Relaxed point defects in Na3PoF (Pm-3m)

Each is one defect in a periodic cell, named by the atoms that it adds and removes. Nearby atoms may have rearranged, and its site needn't be the most stable one. Unless it was free, the lattice is the bulk crystal's, which may come from another functional.

One interstitial H atom (F10HNa30Po10, charge +1), loosely relaxed in HSE06:
51
Lattice="9.4383 -4.7191 0 4.7191 9.4383 0 0 4.7191 9.4383" pbc="T T T"
H 3.006 0.016 0.003
Na 2.269 2.481 0.001
Po 4.676 4.697 0.007
F 7.08 -2.365 2.347
F 2.359 2.355 2.342
F 11.799 2.363 2.339
F 7.104 7.087 2.34
Na 9.434 -2.354 2.378
Na 4.717 2.415 2.41
F 7.063 2.359 2.352
Na 9.438 2.375 2.359
Na 2.353 4.731 2.385
Na 7.075 4.723 2.398
Na 11.815 4.707 2.378
Na 9.455 7.021 2.404
Na 4.72 7.062 2.366
Na 7.137 -0.002 2.473
Na 7.025 9.437 2.462
Po 4.718 -0.007 4.685
Po 9.443 -0.006 4.721
Na 2.354 2.367 4.716
Na 7.088 2.359 4.715
Na 11.798 2.373 4.71
Po 4.716 4.726 4.743
Po 9.45 4.72 4.716
Na 7.085 7.082 4.712
Na 11.805 7.06 4.724
Po 4.714 9.453 4.718
Na 7.092 -0.014 7.043
Na 4.73 2.308 7.017
Na 2.313 4.72 6.973
Na 7.143 4.725 6.955
Na 4.719 7.134 7.031
Na 7.082 9.445 7.035
F 2.38 2.366 7.09
F 7.073 2.35 7.082
Na 9.438 2.362 7.05
Na 11.777 4.731 7.058
F 2.365 7.072 7.101
F 7.068 7.094 7.079
Na 9.438 7.096 7.06
F 11.799 7.082 7.087
Na 4.721 11.781 7.076
Na 7.162 2.233 9.432
Po 0.107 4.7 9.434
Po 4.821 4.712 9.436
Po 9.283 4.731 9.432
Na 11.791 7.077 9.433
Na 7.132 7.215 9.435
Po 9.474 9.472 9.422
Na 7.032 11.674 9.435

One interstitial H atom (F10HNa30Po10, charge -1), relaxed in HSE06:
51
Lattice="9.4383 -4.7191 0 4.7191 9.4383 0 0 4.7191 9.4383" pbc="T T T"
Na 7.092 -2.352 0.02
Po 4.708 -0.008 0.014
Po 9.453 0.021 0.014
Na 2.34 2.348 0.024
F 2.336 2.342 2.346
F 7.053 2.41 2.299
F 11.804 2.368 2.276
Na 9.453 2.465 2.336
Na 7.075 4.72 2.325
Na 4.719 6.978 2.338
F 7.108 7.025 2.302
F 7.115 -2.341 2.352
Na 7.118 0.05 2.398
Na 4.689 2.35 2.369
Na 2.306 4.739 2.392
Na 11.873 4.708 2.387
Na 9.471 7.092 2.373
Na 7.034 9.38 2.394
Na 9.447 -2.357 2.466
H 0.049 2.361 4.622
Po 4.72 -0.002 4.71
Po 9.386 0.476 4.731
Na 2.232 2.308 4.694
Na 11.792 2.355 4.722
Na 7.044 2.47 4.715
Po 4.677 4.604 4.714
Po 9.486 4.835 4.706
Na 7.111 6.975 4.718
Na 11.986 7.122 4.691
Po 4.748 8.961 4.738
Na 4.737 11.785 6.844
Na 7.123 0.055 7.037
Na 2.283 4.725 7.04
Na 11.859 4.695 7.038
Na 9.49 7.089 7.037
F 11.863 7.089 7.049
Na 7.049 9.382 7.03
Na 4.685 2.347 7.05
F 7.037 2.421 7.134
Na 9.436 2.467 7.105
Na 7.087 4.72 7.099
Na 4.708 6.963 7.103
F 7.117 7.022 7.124
F 7.044 11.779 7.061
F 2.35 7.062 7.158
Po 0.003 4.718 9.436
Na 7.086 7.079 9.43
Na 11.85 7.087 9.392
Po 4.716 9.422 9.413
Po 9.453 9.436 9.409
Na 7.051 11.786 9.4

One interstitial H atom (F10HNa30Po10, atomic moments summing to 0.5 μB), relaxed in HSE06:
51
Lattice="9.4383 -4.7191 0 4.7191 9.4383 0 0 4.7191 9.4383" pbc="T T T"
Po 9.445 0.007 0.005
Na 2.355 2.354 0.002
F 7.074 2.372 2.335
Na 9.445 2.404 2.323
F 11.804 2.368 2.323
Na 2.362 4.73 2.344
Na 7.077 4.718 2.336
Na 11.816 4.712 2.341
Na 4.725 7.036 2.321
F 7.099 7.058 2.335
F 7.101 -2.359 2.361
Na 9.437 -2.359 2.369
Na 7.078 0.017 2.355
F 2.337 2.355 2.362
Na 4.712 2.362 2.357
Na 9.454 7.077 2.355
Na 7.084 9.415 2.352
Po 4.724 -0.001 4.708
Po 9.437 0.186 4.706
H 0.004 2.363 4.709
Na 2.34 2.351 4.707
Na 7.059 2.408 4.709
Po 4.703 4.697 4.712
Po 9.461 4.735 4.705
Na 7.106 7.03 4.709
Na 2.364 7.078 4.709
Na 11.828 7.083 4.709
Po 4.731 9.252 4.712
Na 4.729 11.795 7.044
Na 7.083 0.019 7.065
F 2.345 2.355 7.056
Na 4.712 2.359 7.062
F 7.069 2.376 7.083
Na 9.441 2.4 7.097
Na 2.35 4.722 7.076
Na 7.089 4.719 7.082
Na 11.803 4.705 7.073
Na 4.724 7.034 7.092
F 2.363 7.068 7.096
F 7.096 7.064 7.083
Na 9.455 7.075 7.061
F 11.831 7.08 7.055
Na 7.09 9.418 7.062
Na 7.083 2.363 9.434
Po 0.006 4.717 9.427
Po 4.72 4.717 9.435
Na 7.084 7.08 9.429
Na 11.811 7.082 9.414
Po 4.721 9.428 9.411
Po 9.444 9.437 9.419
Na 7.083 11.792 9.421
